Relaxed crystal structures

Li2Pb2S3 (C2/m), relaxed in HSE06:
{"group": "C2/m", "cell": {"a": 13.45, "b": 4.162, "c": 6.59, "beta": 118.25}, "sites": [["Li", "4i", 0.1899, 0, 0.0544], ["Pb", "4i", 0.4043, 0, 0.6475], ["S", "2a", 0, 0, 0], ["S", "4i", 0.2255, 0, 0.7213]]}

LiSn2N3 (Cmc21), relaxed in HSE06:
{"group": "Cmc2_1", "cell": {"a": 10.404, "b": 5.915, "c": 5.465}, "sites": [["Li", "4a", 0, 0.344, 0], ["Sn", "8b", 0.1608, 0.8249, -0.0045], ["N", "8b", 0.1773, 0.8443, 0.3733], ["N", "4a", 0, 0.3244, 0.3767]]}

LiZn2InTe4 (I-4), relaxed in HSE06:
{"group": "I-4", "cell": {"a": 6.274, "c": 12.522}, "sites": [["Li", "2a", 0, 0, 0], ["Zn", "2b", 0, 0, 0.5], ["Zn", "2c", 0, 0.5, 0.25], ["In", "2d", 0, 0.5, 0.75], ["Te", "8g", 0.2445, 0.263, 0.1214]]}

LiGe2P3 (Cmc21), relaxed in HSE06:
{"group": "Cmc2_1", "cell": {"a": 11.582, "b": 6.742, "c": 6.276}, "sites": [["Li", "4a", 0, 0.3473, 0], ["Ge", "8b", 0.1646, 0.8411, 0.0023], ["P", "8b", 0.1728, 0.8314, 0.379], ["P", "4a", 0, 0.307, 0.3829]]}

LiCd2AlTe4 (I-4), relaxed in HSE06:
{"group": "I-4", "cell": {"a": 6.358, "c": 12.805}, "sites": [["Li", "2a", 0, 0, 0], ["Cd", "2b", 0, 0, 0.5], ["Cd", "2c", 0, 0.5, 0.25], ["Al", "2d", 0, 0.5, 0.75], ["Te", "8g", 0.2581, 0.2274, 0.1275]]}

LiGaSn2P4 (I-4), relaxed in HSE06:
{"group": "I-4", "cell": {"a": 5.659, "c": 11.406}, "sites": [["Li", "2a", 0, 0, 0], ["Sn", "2b", 0, 0, 0.5], ["Sn", "2c", 0, 0.5, 0.25], ["Ga", "2d", 0, 0.5, 0.75], ["P", "8g", 0.2522, 0.2314, 0.125]]}

LiMgCdInTe4 (I-4), relaxed in HSE06:
{"group": "I-4", "cell": {"a": 6.513, "c": 12.847}, "sites": [["Li", "2a", 0, 0, 0], ["In", "2b", 0, 0, 0.5], ["Mg", "2c", 0, 0.5, 0.25], ["Cd", "2d", 0, 0.5, 0.75], ["Te", "8g", 0.2456, 0.2514, 0.1229]]}

LiCd2GaTe4 (I-42m), relaxed in HSE06:
{"group": "I-42m", "cell": {"a": 6.477, "c": 12.468}, "sites": [["Li", "2a", 0, 0, 0], ["Ga", "2b", 0, 0, 0.5], ["Cd", "4d", 0, 0.5, 0.25], ["Te", "8i", 0.2598, 0.2598, 0.1163]]}

LiCd2InTe4 (Pmn21), relaxed in HSE06:
{"group": "Pmn2_1", "cell": {"a": 9.208, "b": 7.924, "c": 7.521}, "sites": [["Li", "2a", 0, 0.8392, 0], ["In", "2a", 0, 0.1713, 0.5002], ["Cd", "4b", 0.2513, 0.3319, 0.001], ["Te", "4b", 0.2538, 0.3286, 0.3798], ["Te", "2a", 0, 0.8397, 0.3682], ["Te", "2a", 0, 0.1645, 0.8731]]}

LiCd2InTe4 (I-42m), relaxed in HSE06:
{"group": "I-42m", "cell": {"a": 6.518, "c": 12.897}, "sites": [["Li", "2a", 0, 0, 0], ["In", "2b", 0, 0, 0.5], ["Cd", "4d", 0, 0.5, 0.25], ["Te", "8i", 0.2474, 0.2474, 0.1214]]}

LiCd2InTe4 (I-4), relaxed in HSE06:
{"group": "I-4", "cell": {"a": 6.477, "c": 13.002}, "sites": [["Li", "2a", 0, 0, 0], ["Cd", "2b", 0, 0, 0.5], ["Cd", "2c", 0, 0.5, 0.25], ["In", "2d", 0, 0.5, 0.75], ["Te", "8g", 0.2463, 0.2407, 0.1224]]}
